Relaxed point defects in Ca4ReN4 (P-1)

Each is one defect in a periodic cell, named by the atoms that it adds and removes. Nearby atoms may have rearranged, and its site needn't be the most stable one. Unless it was free, the lattice is the bulk crystal's, which may come from another functional.

One N vacancy (Ca32N31Re8, net moment 1 μB), relaxed in r2SCAN:
71
Lattice="-4.4244 -4.9037 -8.0622 -1.7545 11.3268 -0.0045 -3.0157 -3.3987 -24.2742" pbc="T T T"
N -7.48 -6.17 -31.193
Ca -8.166 1.535 -31.049
N -7.668 -0.273 -29.415
Ca -7.507 4.035 -28.955
Ca -6.706 -1.589 -27.355
N -6.709 -5.778 -27.183
N -6.478 2.55 -27.137
Re -5.571 1.143 -26.204
N -5.936 -3.263 -25.976
Ca -7.881 3.777 -25.573
N -6.856 0.122 -25.36
Ca -5.086 -4.692 -24.329
Ca -6.993 -2.108 -24.17
Ca -4.86 3.495 -24.179
N -6.873 4.408 -23.077
Ca -5.887 0.728 -22.958
N -4.012 2.09 -22.554
N -6.15 -3.573 -22.527
Re -4.335 -2.305 -22.314
N -3.432 -3.727 -21.398
N -7.307 1.932 -21.394
N -5.392 -1.038 -21.32
Ca -3.222 0.43 -21.169
Ca -5.325 -5.22 -21.143
Ca -5.196 3.284 -20.9
Ca -4.172 6.13 -19.557
Ca -6.278 0.46 -19.549
Ca -4.408 -2.335 -19.281
N -6.112 4.787 -19.09
N -4.208 1.838 -19.046
Re -5.396 -5.24 -18.105
Re -3.318 0.406 -18.133
N -3.598 -4.008 -17.902
Ca -5.585 3.038 -17.457
N -4.642 -0.618 -17.343
Ca -4.486 5.885 -16.251
Ca -4.682 -2.846 -16.118
N -4.643 3.632 -15.072
Ca -3.593 -0.015 -14.858
N -5.585 7.031 -14.468
Re -5.917 2.61 -14.218
Re -3.762 8.272 -14.239
N -5.019 1.175 -13.296
N -3.059 -1.786 -13.227
Ca -4.801 5.355 -13.084
Ca -5.032 -3.107 -12.824
Ca -2.909 2.515 -12.813
Ca -3.992 -0.272 -11.434
Ca -5.983 2.535 -11.203
Ca -3.831 8.295 -11.227
N -3.923 4.006 -11.018
N -5.804 6.682 -10.974
N -1.89 1.088 -10.93
Re -4.652 5.502 -10.116
N -5.198 0.893 -9.782
N -3.071 6.573 -9.772
Ca -3.347 2.293 -9.369
N -2.243 -1.371 -9.184
Ca -4.326 -0.565 -8.142
Ca -2.179 5.114 -8.08
Ca -4.139 7.756 -7.923
N -2.272 2.874 -6.885
Ca -1.286 -0.734 -6.803
N -3.292 6.256 -6.33
Re -3.601 1.854 -6.118
N -2.724 0.42 -5.208
N -2.567 8.798 -5.213
Ca -2.501 4.59 -4.945
Ca -1.754 -1.025 -3.395
N -1.495 3.259 -2.895
Ca -1.004 1.442 -1.294
